Relaxed structures from a DFT study of an adlayer of HCOO on Ru(10-11)

They can include metastable forms and reference structures, such as a clean host or a free molecule. Learned potentials proposed many of the starting structures, and made any amorphous part.

A slab (C7H7O14Ru56), relaxed in rev-vdW-DF2 with the first 28 atoms held:
84
Lattice="9.7555 0 0 -4.8777 9.4871 0 0 0 25" pbc="T T F"
Ru 3.493 0 6
Ru 8.371 1.355 6
Ru 3.493 2.711 6
Ru -1.385 4.066 6
Ru 3.493 5.421 6
Ru -1.385 6.777 6
Ru 3.493 8.132 6
Ru 0.866 0 6.343
Ru 5.743 1.355 6.343
Ru 0.866 2.711 6.343
Ru 5.744 4.066 6.343
Ru 0.866 5.421 6.343
Ru 5.744 6.777 6.343
Ru 0.866 8.132 6.343
Ru 7.241 0 8.058
Ru 2.363 1.355 8.058
Ru 7.241 2.711 8.058
Ru 2.363 4.066 8.058
Ru -2.515 5.421 8.058
Ru 2.363 6.777 8.058
Ru -2.515 8.132 8.058
Ru 4.614 0 8.401
Ru -0.264 1.355 8.401
Ru 4.614 2.711 8.401
Ru -0.264 4.066 8.401
Ru 4.614 5.421 8.401
Ru -0.264 6.777 8.401
Ru 4.614 8.132 8.401
Ru 1.196 2.716 10.129
Ru 6.088 6.78 10.148
Ru 1.206 0.01 10.16
Ru 6.083 1.365 10.157
Ru 6.086 4.075 10.151
Ru 1.205 5.423 10.151
Ru 1.199 8.136 10.155
Ru 8.361 0.007 10.509
Ru 3.497 1.359 10.516
Ru -1.389 2.718 10.507
Ru 3.497 4.068 10.517
Ru -1.386 5.429 10.505
Ru 3.498 6.78 10.505
Ru -1.387 8.135 10.516
Ru 5.029 -0.001 12.196
Ru 0.137 1.344 12.172
Ru 4.965 2.717 12.209
Ru 0.138 4.073 12.174
Ru 5.016 5.439 12.189
Ru 0.135 6.738 12.187
Ru 4.986 8.158 12.18
Ru 7.282 1.396 12.421
Ru 2.382 2.698 12.399
Ru 7.275 4.072 12.421
Ru 2.44 5.425 12.419
Ru -2.48 6.786 12.419
Ru 2.383 8.136 12.408
Ru -2.452 9.469 12.432
O 0.078 1.181 14.231
O 0.165 4.208 14.24
O 4.794 8.41 14.246
O 4.761 2.673 14.3
O 4.973 5.56 14.259
O 0.102 6.467 14.26
O 0.204 9.381 14.278
O 7.269 1.653 14.49
O 2.511 2.584 14.457
O 7.255 3.913 14.481
O 2.729 5.509 14.484
O -2.464 6.968 14.48
O 2.161 8.277 14.468
O -2.364 9.227 14.504
C 9.683 0.064 14.797
C 0.112 5.332 14.815
C 3.677 2.557 14.939
C 3.909 5.614 14.93
C 1.14 8.852 14.938
C 7.237 2.787 15.049
C -2.384 8.086 15.053
H 9.55 0.082 15.894
H 0.067 5.319 15.919
H 3.76 2.437 16.036
H 4.021 5.751 16.023
H 1.054 8.897 16.04
H 7.208 2.792 16.156
H -2.331 8.071 16.16

A slab (C7H7O14Ru56), relaxed in rev-vdW-DF2 with the first 28 atoms held:
84
Lattice="9.7555 0 0 -4.8777 9.4871 0 0 0 25" pbc="T T F"
Ru 3.493 0 6
Ru 8.371 1.355 6
Ru 3.493 2.711 6
Ru -1.385 4.066 6
Ru 3.493 5.421 6
Ru -1.385 6.777 6
Ru 3.493 8.132 6
Ru 0.866 0 6.343
Ru 5.743 1.355 6.343
Ru 0.866 2.711 6.343
Ru 5.744 4.066 6.343
Ru 0.866 5.421 6.343
Ru 5.744 6.777 6.343
Ru 0.866 8.132 6.343
Ru 7.241 0 8.058
Ru 2.363 1.355 8.058
Ru 7.241 2.711 8.058
Ru 2.363 4.066 8.058
Ru -2.515 5.421 8.058
Ru 2.363 6.777 8.058
Ru -2.515 8.132 8.058
Ru 4.614 0 8.401
Ru -0.264 1.355 8.401
Ru 4.614 2.711 8.401
Ru -0.264 4.066 8.401
Ru 4.614 5.421 8.401
Ru -0.264 6.777 8.401
Ru 4.614 8.132 8.401
Ru 1.204 0.016 10.146
Ru 6.079 1.363 10.149
Ru 1.206 2.71 10.145
Ru 6.076 4.075 10.156
Ru 1.205 5.425 10.161
Ru 6.082 6.787 10.161
Ru 1.197 8.138 10.156
Ru 8.362 0.009 10.504
Ru 3.505 1.362 10.508
Ru -1.392 2.716 10.505
Ru 3.488 4.07 10.517
Ru -1.398 5.435 10.505
Ru 3.48 6.778 10.504
Ru -1.391 8.142 10.518
Ru 5.016 0.003 12.203
Ru 0.128 1.359 12.18
Ru 5.018 2.718 12.202
Ru 0.102 4.069 12.165
Ru 5.009 5.471 12.179
Ru 0.133 6.735 12.177
Ru 4.978 8.137 12.163
Ru 2.4 0.013 12.417
Ru 7.306 1.359 12.412
Ru 2.401 2.706 12.416
Ru 7.249 4.088 12.413
Ru 2.406 5.392 12.438
Ru -2.471 6.817 12.436
Ru 2.37 8.119 12.414
O 0.086 1.367 14.247
O -0.149 4.224 14.231
O 4.889 5.743 14.24
O 0.01 6.475 14.24
O 4.725 7.993 14.231
O 5.08 2.813 14.284
O 0.202 9.408 14.285
O 7.597 1.365 14.482
O 2.401 2.841 14.465
O 6.959 4.056 14.472
O 2.437 5.102 14.523
O -2.444 7.112 14.522
O 2.079 8.164 14.471
O -2.477 9.373 14.466
C -0.161 5.357 14.796
C 4.715 6.861 14.796
C 8.785 1.369 14.926
C 5.972 3.419 14.939
C 1.093 8.8 14.94
C 2.44 3.952 15.055
C -2.441 8.261 15.055
H -0.338 5.364 15.887
H 4.537 6.853 15.886
H 8.905 1.375 16.026
H 5.88 3.384 16.041
H 1 8.832 16.042
H 2.471 3.92 16.162
H -2.41 8.293 16.162

A slab (C7H7O14Ru56), relaxed in rev-vdW-DF2 with the first 28 atoms held:
84
Lattice="9.7555 0 0 -4.8777 9.4871 0 0 0 25" pbc="T T F"
Ru 3.493 0 6
Ru 8.371 1.355 6
Ru 3.493 2.711 6
Ru -1.385 4.066 6
Ru 3.493 5.421 6
Ru -1.385 6.777 6
Ru 3.493 8.132 6
Ru 0.866 0 6.343
Ru 5.743 1.355 6.343
Ru 0.866 2.711 6.343
Ru 5.744 4.066 6.343
Ru 0.866 5.421 6.343
Ru 5.744 6.777 6.343
Ru 0.866 8.132 6.343
Ru 7.241 0 8.058
Ru 2.363 1.355 8.058
Ru 7.241 2.711 8.058
Ru 2.363 4.066 8.058
Ru -2.515 5.421 8.058
Ru 2.363 6.777 8.058
Ru -2.515 8.132 8.058
Ru 4.614 0 8.401
Ru -0.264 1.355 8.401
Ru 4.614 2.711 8.401
Ru -0.264 4.066 8.401
Ru 4.614 5.421 8.401
Ru -0.264 6.777 8.401
Ru 4.614 8.132 8.401
Ru 6.07 4.075 10.141
Ru 6.083 6.787 10.14
Ru 1.197 8.14 10.142
Ru 1.202 0.003 10.161
Ru 6.081 1.363 10.159
Ru 1.206 2.715 10.156
Ru 1.21 5.435 10.152
Ru 8.368 0.003 10.514
Ru 3.493 1.365 10.508
Ru -1.379 2.714 10.505
Ru 3.48 4.074 10.513
Ru -1.383 5.434 10.516
Ru 3.495 6.784 10.504
Ru -1.383 8.136 10.513
Ru 5.006 0.015 12.196
Ru 0.131 1.352 12.2
Ru 5.005 2.74 12.179
Ru 0.104 4.066 12.186
Ru 5.023 5.417 12.173
Ru 0.119 6.789 12.2
Ru 4.991 8.112 12.193
Ru 2.39 0.014 12.418
Ru 7.271 1.35 12.417
Ru 2.4 2.732 12.422
Ru 7.29 4.057 12.393
Ru 2.401 5.42 12.425
Ru -2.467 6.79 12.423
Ru 2.406 8.118 12.403
O 4.978 2.992 14.245
O 5.07 5.249 14.244
O 5.025 0.153 14.273
O 0.149 1.245 14.29
O -0.046 4.024 14.271
O 0.037 6.886 14.272
O 4.873 7.95 14.266
O 2.154 0.2 14.458
O 7.017 1.212 14.469
O 2.343 2.966 14.486
O 7.481 3.962 14.466
O 2.338 5.227 14.485
O -2.217 6.893 14.478
O 2.623 7.991 14.46
C 5.05 4.12 14.809
C 5.971 0.67 14.932
C 1.124 0.754 14.935
C -1.108 3.927 14.939
C -1.038 6.973 14.93
C 3.797 7.911 14.922
C 2.237 4.098 15.043
H 5.073 4.12 15.915
H 5.873 0.636 16.033
H 1.057 0.806 16.038
H -1.007 3.815 16.035
H -0.933 7.119 16.022
H 3.894 7.799 16.019
H 2.091 4.099 16.141

A slab (C8H8O16Ru56), relaxed in rev-vdW-DF2 with the first 28 atoms held:
88
Lattice="9.7555 0 0 -4.8777 9.4871 0 0 0 25" pbc="T T F"
Ru 3.493 0 6
Ru 8.371 1.355 6
Ru 3.493 2.711 6
Ru -1.385 4.066 6
Ru 3.493 5.421 6
Ru -1.385 6.777 6
Ru 3.493 8.132 6
Ru 0.866 0 6.343
Ru 5.743 1.355 6.343
Ru 0.866 2.711 6.343
Ru 5.744 4.066 6.343
Ru 0.866 5.421 6.343
Ru 5.744 6.777 6.343
Ru 0.866 8.132 6.343
Ru 7.241 0 8.058
Ru 2.363 1.355 8.058
Ru 7.241 2.711 8.058
Ru 2.363 4.066 8.058
Ru -2.515 5.421 8.058
Ru 2.363 6.777 8.058
Ru -2.515 8.132 8.058
Ru 4.614 0 8.401
Ru -0.264 1.355 8.401
Ru 4.614 2.711 8.401
Ru -0.264 4.066 8.401
Ru 4.614 5.421 8.401
Ru -0.264 6.777 8.401
Ru 4.614 8.132 8.401
Ru 1.186 0.011 10.144
Ru 6.07 6.781 10.141
Ru 6.077 1.348 10.166
Ru 1.198 2.714 10.154
Ru 6.076 4.072 10.158
Ru 1.214 5.434 10.16
Ru 1.21 8.138 10.168
Ru 8.339 0.019 10.5
Ru 3.474 1.354 10.501
Ru 8.352 2.717 10.498
Ru 3.487 4.07 10.507
Ru -1.407 5.433 10.499
Ru 3.455 6.759 10.508
Ru -1.392 8.139 10.507
Ru 0.106 4.083 12.14
Ru 5.001 8.143 12.114
Ru 0.114 1.371 12.174
Ru 4.984 2.699 12.187
Ru 5.013 5.427 12.161
Ru 0.158 6.745 12.168
Ru 0.142 9.455 12.188
Ru 2.376 0.004 12.397
Ru 7.249 1.387 12.431
Ru 2.379 2.697 12.409
Ru 7.256 4.086 12.41
Ru -2.485 6.822 12.401
Ru 2.429 5.393 12.485
Ru 2.42 8.156 12.655
O 4.12 8.124 13.965
O 0.109 1.514 14.23
O -0.137 4.182 14.173
O 5.048 5.441 14.217
O -0.154 6.424 14.203
O 4.932 2.572 14.264
O -0.118 9.293 14.257
O 2.094 2.572 14.435
O 2.366 5.307 14.433
O -2.683 9.332 14.449
O 6.943 1.558 14.485
O 7.003 4.359 14.469
O -2.596 7.094 14.466
O 1.737 8.093 14.622
C -0.209 5.296 14.767
C 1.048 2.046 14.904
C 5.88 2.082 14.938
C 5.991 4.98 14.912
C -2.616 8.218 15.04
C 0.674 8.65 14.998
C 4.116 8.696 15.197
H 8.301 0.053 15.295
C 2.665 5.585 15.686
H 3.582 6.187 15.818
H -0.338 5.277 15.859
H 0.933 2.043 16.002
H 5.769 2.111 16.038
H 5.908 5.108 16.006
H -2.549 8.231 16.139
O 4.805 8.267 16.099
H 0.433 8.593 16.076
O 1.984 5.208 16.63

A slab (C8H8O16Ru56), relaxed in rev-vdW-DF2 with the first 28 atoms held:
88
Lattice="9.7555 0 0 -4.8777 9.4871 0 0 0 25" pbc="T T F"
Ru 3.493 0 6
Ru 8.371 1.355 6
Ru 3.493 2.711 6
Ru -1.385 4.066 6
Ru 3.493 5.421 6
Ru -1.385 6.777 6
Ru 3.493 8.132 6
Ru 0.866 0 6.343
Ru 5.743 1.355 6.343
Ru 0.866 2.711 6.343
Ru 5.744 4.066 6.343
Ru 0.866 5.421 6.343
Ru 5.744 6.777 6.343
Ru 0.866 8.132 6.343
Ru 7.241 0 8.058
Ru 2.363 1.355 8.058
Ru 7.241 2.711 8.058
Ru 2.363 4.066 8.058
Ru -2.515 5.421 8.058
Ru 2.363 6.777 8.058
Ru -2.515 8.132 8.058
Ru 4.614 0 8.401
Ru -0.264 1.355 8.401
Ru 4.614 2.711 8.401
Ru -0.264 4.066 8.401
Ru 4.614 5.421 8.401
Ru -0.264 6.777 8.401
Ru 4.614 8.132 8.401
Ru 1.198 0.005 10.149
Ru 6.064 6.779 10.136
Ru 1.206 8.141 10.14
Ru 6.09 1.363 10.167
Ru 1.202 2.718 10.161
Ru 6.097 4.069 10.159
Ru 1.205 5.428 10.151
Ru 8.367 0.013 10.514
Ru 3.488 1.36 10.502
Ru 8.363 2.704 10.526
Ru 3.498 4.074 10.502
Ru -1.391 5.42 10.506
Ru 3.478 6.785 10.509
Ru -1.384 8.13 10.49
Ru 4.994 0.021 12.171
Ru 0.146 1.343 12.195
Ru 5.005 2.692 12.173
Ru 0.141 4.07 12.186
Ru 5.013 5.426 12.175
Ru 0.083 6.782 12.185
Ru 4.988 8.104 12.185
Ru 2.399 2.743 12.416
Ru 2.406 5.463 12.419
Ru -2.477 6.798 12.383
Ru 2.374 8.136 12.406
Ru -2.49 9.485 12.391
Ru 7.317 1.331 12.492
Ru 7.277 4.067 12.469
O 4.82 0.207 14.212
O 4.758 2.468 14.202
O 0.183 4.035 14.245
O 5.02 5.575 14.232
O 0.202 1.15 14.259
O -0.087 6.792 14.25
O 4.922 7.831 14.255
O 2.184 0.1 14.444
O 7.354 4.144 14.388
O -2.31 6.897 14.427
O 2.218 7.984 14.44
O 7.279 1.375 14.459
O 2.166 2.989 14.468
O 2.348 5.738 14.476
C 4.732 1.339 14.778
C 5.002 6.696 14.814
C 1.137 0.616 14.921
C 1.137 3.574 14.927
C -1.151 6.862 14.926
C 2.157 6.866 15.024
H 8.43 0.105 15.58
C 7.585 0.808 15.615
C 6.965 4.114 15.652
H 6.035 3.547 15.826
H 4.621 1.339 15.873
H 5.035 6.68 15.918
H 1.03 0.617 16.021
H 1.048 3.666 16.024
H -1.064 6.893 16.023
H 1.985 6.878 16.115
O -2.162 4.667 16.54
O 6.981 1.059 16.647

A slab (C8H8O16Ru56), relaxed in rev-vdW-DF2 with the first 28 atoms held:
88
Lattice="9.7555 0 0 -4.8777 9.4871 0 0 0 25" pbc="T T F"
Ru 3.493 0 6
Ru 8.371 1.355 6
Ru 3.493 2.711 6
Ru -1.385 4.066 6
Ru 3.493 5.421 6
Ru -1.385 6.777 6
Ru 3.493 8.132 6
Ru 0.866 0 6.343
Ru 5.743 1.355 6.343
Ru 0.866 2.711 6.343
Ru 5.744 4.066 6.343
Ru 0.866 5.421 6.343
Ru 5.744 6.777 6.343
Ru 0.866 8.132 6.343
Ru 7.241 0 8.058
Ru 2.363 1.355 8.058
Ru 7.241 2.711 8.058
Ru 2.363 4.066 8.058
Ru -2.515 5.421 8.058
Ru 2.363 6.777 8.058
Ru -2.515 8.132 8.058
Ru 4.614 0 8.401
Ru -0.264 1.355 8.401
Ru 4.614 2.711 8.401
Ru -0.264 4.066 8.401
Ru 4.614 5.421 8.401
Ru -0.264 6.777 8.401
Ru 4.614 8.132 8.401
Ru 1.192 0.009 10.142
Ru 1.194 2.715 10.137
Ru 1.199 5.43 10.148
Ru 6.09 6.78 10.137
Ru 6.083 1.365 10.162
Ru 6.094 4.078 10.172
Ru 1.219 8.135 10.166
Ru 3.484 1.365 10.499
Ru 8.342 2.697 10.483
Ru 3.499 4.069 10.518
Ru -1.413 5.442 10.496
Ru 3.481 6.785 10.508
Ru -1.381 8.146 10.505
Ru 3.475 9.479 10.505
Ru 0.126 4.053 12.11
Ru 0.109 1.344 12.153
Ru 5.025 2.724 12.2
Ru 5.042 5.447 12.175
Ru 0.136 6.755 12.169
Ru 5.022 8.163 12.178
Ru 0.11 9.467 12.196
Ru 2.413 0.035 12.389
Ru 7.246 1.359 12.416
Ru 2.382 2.722 12.407
Ru 2.399 5.396 12.419
Ru -2.456 6.824 12.414
Ru 2.412 8.121 12.471
Ru 7.293 4.111 12.661
O -0.754 3.915 13.948
O -0.032 1.147 14.205
O 4.888 5.701 14.22
O 0.06 6.595 14.226
O 5.076 8.39 14.229
O 4.932 2.519 14.286
O -0.076 9.33 14.285
O 2.586 0.194 14.441
O 6.956 1.535 14.446
O 2.452 8.238 14.411
O 2.278 2.897 14.451
O 2.375 5.147 14.456
O -2.159 6.891 14.469
O 6.667 4.414 14.663
C 0.037 0.024 14.792
C 3.736 0.057 14.933
C 5.896 2.014 14.936
C -0.989 6.688 14.916
C 2.36 4.021 15.029
C 5.702 5.155 15.004
C -0.719 3.556 15.255
H 8.303 2.782 15.505
C 2.179 7.949 15.667
H 1.81 6.917 15.811
H 9.69 0.028 15.89
H 3.825 0.115 16.035
H 5.809 1.99 16.037
H -0.872 6.591 16.011
H 2.452 4.013 16.126
O 0.036 4.063 16.056
H 5.556 5.333 16.086
O 2.349 8.737 16.587

A slab (C10H10O20Ru56), relaxed in rev-vdW-DF2 with the first 28 atoms held:
96
Lattice="9.7555 0 0 -4.8777 9.4871 0 0 0 25" pbc="T T F"
Ru 3.493 0 6
Ru 8.371 1.355 6
Ru 3.493 2.711 6
Ru -1.385 4.066 6
Ru 3.493 5.421 6
Ru -1.385 6.777 6
Ru 3.493 8.132 6
Ru 0.866 0 6.343
Ru 5.743 1.355 6.343
Ru 0.866 2.711 6.343
Ru 5.744 4.066 6.343
Ru 0.866 5.421 6.343
Ru 5.744 6.777 6.343
Ru 0.866 8.132 6.343
Ru 7.241 0 8.058
Ru 2.363 1.355 8.058
Ru 7.241 2.711 8.058
Ru 2.363 4.066 8.058
Ru -2.515 5.421 8.058
Ru 2.363 6.777 8.058
Ru -2.515 8.132 8.058
Ru 4.614 0 8.401
Ru -0.264 1.355 8.401
Ru 4.614 2.711 8.401
Ru -0.264 4.066 8.401
Ru 4.614 5.421 8.401
Ru -0.264 6.777 8.401
Ru 4.614 8.132 8.401
Ru 6.082 1.365 10.149
Ru 6.051 4.063 10.111
Ru 6.098 6.801 10.149
Ru 1.192 8.132 10.12
Ru 1.227 0.014 10.18
Ru 1.233 2.725 10.194
Ru 1.225 5.421 10.176
Ru 8.355 0.022 10.499
Ru 3.448 1.362 10.487
Ru 8.357 2.712 10.503
Ru 3.438 4.07 10.484
Ru -1.403 5.427 10.501
Ru 3.461 6.811 10.482
Ru -1.427 8.107 10.489
Ru 5.012 2.706 12.098
Ru 5.024 5.424 12.069
Ru 0.163 6.779 12.141
Ru 0.127 9.477 12.079
Ru 0.177 1.369 12.16
Ru 0.118 4.072 12.198
Ru 5.014 8.135 12.176
Ru 7.233 4.062 12.363
Ru 2.395 8.159 12.379
Ru 7.261 1.365 12.475
Ru -2.493 6.772 12.476
Ru 2.44 5.486 12.637
Ru 2.42 0.024 12.669
Ru 2.442 2.771 12.765
O 4.199 5.386 13.892
O -0.727 9.426 13.894
O 4.193 2.725 13.95
O -0.224 1.24 14.163
O -0.313 4.172 14.225
O 0.027 6.922 14.18
O 4.771 7.961 14.241
O 6.822 1.29 14.399
O 7.219 4.032 14.383
O -2.562 6.78 14.406
O 2.551 8.168 14.4
O 1.734 0.23 14.586
O 1.716 2.871 14.632
O 1.779 5.609 14.562
C 0.683 0.819 14.948
C -1.377 4.125 14.895
C 3.705 8.066 14.909
C 0.816 6.311 14.956
H 5.678 4.956 15.214
C 4.659 5.361 15.18
C -0.308 9.093 15.174
H 0.789 9.063 15.215
C 4.293 2.38 15.277
C 7.366 1.332 15.615
H 3.482 1.712 15.593
C -2.615 6.941 15.728
H 8.027 2.189 15.812
C 1.765 3.404 15.85
H 0.499 0.917 16.032
O 5.159 2.797 15.998
H -1.292 4.17 15.989
H 0.637 6.401 16.042
H 3.771 8.078 16.007
H 2.629 4.043 16.09
O 4.013 5.722 16.133
H -3.324 7.72 16.051
O -1.038 8.98 16.12
O 7.156 0.498 16.475
O -1.964 6.263 16.498
O 0.896 3.162 16.672

A slab (C10H10O20Ru56), relaxed in rev-vdW-DF2 with the first 28 atoms held:
96
Lattice="9.7555 0 0 -4.8777 9.4871 0 0 0 25" pbc="T T F"
Ru 3.493 0 6
Ru 8.371 1.355 6
Ru 3.493 2.711 6
Ru -1.385 4.066 6
Ru 3.493 5.421 6
Ru -1.385 6.777 6
Ru 3.493 8.132 6
Ru 0.866 0 6.343
Ru 5.743 1.355 6.343
Ru 0.866 2.711 6.343
Ru 5.744 4.066 6.343
Ru 0.866 5.421 6.343
Ru 5.744 6.777 6.343
Ru 0.866 8.132 6.343
Ru 7.241 0 8.058
Ru 2.363 1.355 8.058
Ru 7.241 2.711 8.058
Ru 2.363 4.066 8.058
Ru -2.515 5.421 8.058
Ru 2.363 6.777 8.058
Ru -2.515 8.132 8.058
Ru 4.614 0 8.401
Ru -0.264 1.355 8.401
Ru 4.614 2.711 8.401
Ru -0.264 4.066 8.401
Ru 4.614 5.421 8.401
Ru -0.264 6.777 8.401
Ru 4.614 8.132 8.401
Ru 6.052 4.064 10.113
Ru 6.096 6.799 10.147
Ru 1.194 8.132 10.125
Ru 1.227 0.01 10.175
Ru 6.087 1.365 10.154
Ru 1.233 2.731 10.188
Ru 1.225 5.42 10.177
Ru 8.349 0.017 10.498
Ru 3.446 1.363 10.483
Ru 8.354 2.714 10.506
Ru 3.437 4.071 10.482
Ru -1.405 5.423 10.503
Ru 3.459 6.81 10.485
Ru -1.429 8.104 10.484
Ru 0.172 1.368 12.127
Ru 5.02 2.706 12.092
Ru 5.026 5.423 12.069
Ru 0.159 6.777 12.136
Ru 0.127 9.476 12.069
Ru 0.113 4.072 12.205
Ru 5.011 8.136 12.174
Ru 7.233 4.062 12.376
Ru 2.392 8.16 12.396
Ru 7.264 1.361 12.506
Ru -2.494 6.772 12.474
Ru 2.445 5.49 12.633
Ru 2.409 0.032 12.657
Ru 2.441 2.772 12.749
O 4.182 2.743 13.937
O 4.208 5.401 13.895
O -0.745 9.414 13.883
O -0.231 1.253 14.088
O -0.32 4.125 14.239
O -0.01 6.87 14.174
O 4.774 7.988 14.243
O 6.74 1.295 14.428
O 7.215 3.978 14.398
O -2.603 6.786 14.4
O 2.557 8.204 14.447
O 1.721 0.261 14.569
O 1.717 2.867 14.623
O 1.779 5.608 14.553
C 0.677 0.886 14.907
C -1.379 4.026 14.917
C 0.782 6.258 14.948
C 3.726 8.119 14.929
H 0.771 8.869 15.093
C -0.305 9.051 15.128
H 5.681 4.962 15.224
C 4.675 5.397 15.178
C 4.251 2.388 15.26
H 3.479 1.66 15.54
C 7.091 1.263 15.709
C -2.579 6.938 15.723
C 1.845 3.432 15.829
H 0.472 1.042 15.976
O 5.059 2.855 16.019
H -1.287 3.983 16.008
H 2.715 4.084 15.989
H 0.58 6.311 16.032
H 3.826 8.172 16.024
O 4.04 5.804 16.122
H -3.247 7.738 16.084
O -0.981 9.04 16.125
O 8.112 1.69 16.212
H 6.321 0.787 16.346
O -1.905 6.241 16.455
O 1.04 3.204 16.711

A slab (C10H10O20Ru56), relaxed in rev-vdW-DF2 with the first 28 atoms held:
96
Lattice="9.7555 0 0 -4.8777 9.4871 0 0 0 25" pbc="T T F"
Ru 3.493 0 6
Ru 8.371 1.355 6
Ru 3.493 2.711 6
Ru -1.385 4.066 6
Ru 3.493 5.421 6
Ru -1.385 6.777 6
Ru 3.493 8.132 6
Ru 0.866 0 6.343
Ru 5.743 1.355 6.343
Ru 0.866 2.711 6.343
Ru 5.744 4.066 6.343
Ru 0.866 5.421 6.343
Ru 5.744 6.777 6.343
Ru 0.866 8.132 6.343
Ru 7.241 0 8.058
Ru 2.363 1.355 8.058
Ru 7.241 2.711 8.058
Ru 2.363 4.066 8.058
Ru -2.515 5.421 8.058
Ru 2.363 6.777 8.058
Ru -2.515 8.132 8.058
Ru 4.614 0 8.401
Ru -0.264 1.355 8.401
Ru 4.614 2.711 8.401
Ru -0.264 4.066 8.401
Ru 4.614 5.421 8.401
Ru -0.264 6.777 8.401
Ru 4.614 8.132 8.401
Ru 6.052 4.065 10.11
Ru 6.096 6.8 10.147
Ru 1.193 8.133 10.121
Ru 1.23 0.013 10.183
Ru 6.086 1.365 10.15
Ru 1.233 2.725 10.192
Ru 1.226 5.421 10.173
Ru 8.355 0.021 10.504
Ru 3.449 1.359 10.484
Ru 8.357 2.711 10.505
Ru 3.438 4.069 10.483
Ru -1.403 5.426 10.498
Ru 3.461 6.811 10.482
Ru -1.428 8.105 10.485
Ru 5.02 2.702 12.093
Ru 5.023 5.422 12.067
Ru 0.161 6.778 12.137
Ru 0.13 9.477 12.076
Ru 0.176 1.371 12.158
Ru 0.115 4.073 12.194
Ru 5.013 8.136 12.18
Ru 7.23 4.065 12.367
Ru 2.395 8.156 12.383
Ru 7.256 1.358 12.495
Ru -2.492 6.768 12.47
Ru 2.439 5.481 12.629
Ru 2.425 0.024 12.669
Ru 2.432 2.772 12.752
O 4.171 2.718 13.931
O 4.2 5.377 13.889
O -0.699 9.419 13.903
O -0.204 1.261 14.148
O -0.306 4.144 14.219
O 0.013 6.899 14.175
O 4.767 7.964 14.241
O 6.887 1.332 14.436
O 7.231 4 14.395
O -2.582 6.782 14.398
O 2.544 8.131 14.403
O 1.738 0.22 14.582
O 1.729 2.878 14.636
O 1.775 5.596 14.55
C 0.688 0.822 14.941
C -1.359 4.049 14.899
C 0.804 6.283 14.948
C 3.7 8.022 14.914
H 5.696 4.959 15.194
C 4.668 5.338 15.173
H 0.849 9.006 15.152
C -0.246 9.078 15.16
C 4.181 2.343 15.25
H 3.419 1.593 15.487
C 7.286 1.453 15.704
C -2.57 6.915 15.721
C 1.755 3.417 15.857
H 0.489 0.919 16.019
H -1.25 3.985 15.99
H 0.617 6.357 16.033
H 3.77 7.948 16.003
O 4.929 2.831 16.057
H 2.591 4.09 16.095
O 4.021 5.672 16.136
H -3.242 7.709 16.089
O -0.944 8.979 16.133
H 6.911 2.374 16.177
O 7.92 0.626 16.332
O -1.905 6.204 16.449
O 0.896 3.139 16.678

A slab (C10H10O20Ru56), relaxed in rev-vdW-DF2 with the first 28 atoms held:
96
Lattice="9.7555 0 0 -4.8777 9.4871 0 0 0 25" pbc="T T F"
Ru 3.493 0 6
Ru 8.371 1.355 6
Ru 3.493 2.711 6
Ru -1.385 4.066 6
Ru 3.493 5.421 6
Ru -1.385 6.777 6
Ru 3.493 8.132 6
Ru 0.866 0 6.343
Ru 5.743 1.355 6.343
Ru 0.866 2.711 6.343
Ru 5.744 4.066 6.343
Ru 0.866 5.421 6.343
Ru 5.744 6.777 6.343
Ru 0.866 8.132 6.343
Ru 7.241 0 8.058
Ru 2.363 1.355 8.058
Ru 7.241 2.711 8.058
Ru 2.363 4.066 8.058
Ru -2.515 5.421 8.058
Ru 2.363 6.777 8.058
Ru -2.515 8.132 8.058
Ru 4.614 0 8.401
Ru -0.264 1.355 8.401
Ru 4.614 2.711 8.401
Ru -0.264 4.066 8.401
Ru 4.614 5.421 8.401
Ru -0.264 6.777 8.401
Ru 4.614 8.132 8.401
Ru 1.206 2.708 10.149
Ru 6.067 4.066 10.13
Ru 1.223 5.433 10.147
Ru 6.066 6.796 10.137
Ru 1.212 0.009 10.174
Ru 6.099 1.357 10.168
Ru 1.205 8.154 10.162
Ru 8.355 0.03 10.516
Ru 3.482 1.389 10.486
Ru 8.341 2.716 10.5
Ru 3.485 4.085 10.489
Ru -1.396 5.418 10.482
Ru 3.441 6.776 10.503
Ru -1.418 8.146 10.483
Ru 5.017 0.015 12.121
Ru 5 5.42 12.139
Ru 0.134 6.796 12.125
Ru 5.005 8.159 12.13
Ru 0.182 1.347 12.175
Ru 4.985 2.741 12.19
Ru 0.109 4.088 12.158
Ru 2.391 2.724 12.395
Ru 7.295 4.068 12.371
Ru -2.516 6.765 12.368
Ru 7.304 1.386 12.519
Ru 2.393 5.401 12.475
Ru 2.366 8.137 12.633
Ru -2.443 9.399 12.754
O 4.102 0.167 13.945
O 4.016 7.938 13.902
O 5.073 2.787 14.144
O -0.2 6.842 14.14
O 0.159 1.619 14.192
O -0.015 4.242 14.191
O 5.02 5.441 14.189
O -2.848 6.608 14.333
O 2.144 2.629 14.391
O 7.521 4.129 14.375
O 2.368 5.441 14.407
O 7.309 1.344 14.511
O 1.566 8.146 14.571
O -3.194 9.094 14.64
C 1.094 2.118 14.88
C -1.079 4.301 14.871
C 5.958 5.967 14.855
C 0.552 7.474 14.93
H 9.079 0.039 15.211
C 4.438 0.644 15.179
C 4.114 8.438 15.185
H 5.522 0.561 15.287
C 4.772 3.324 15.341
H 3.711 3.571 15.437
C 2.352 5.36 15.734
C 7.507 1.567 15.803
H -0.99 4.534 15.94
C -2.858 8.779 15.897
O 3.674 1.039 16.02
H 0.98 2.128 15.974
H 5.941 5.869 15.95
H 0.291 7.451 15.999
O 4.114 7.702 16.136
O 5.571 3.416 16.247
H 3.361 5.451 16.172
O 8.43 2.178 16.311
O -2.044 7.981 16.309
O 1.351 5.248 16.417
H 6.755 1.071 16.451
H -3.519 9.331 16.602
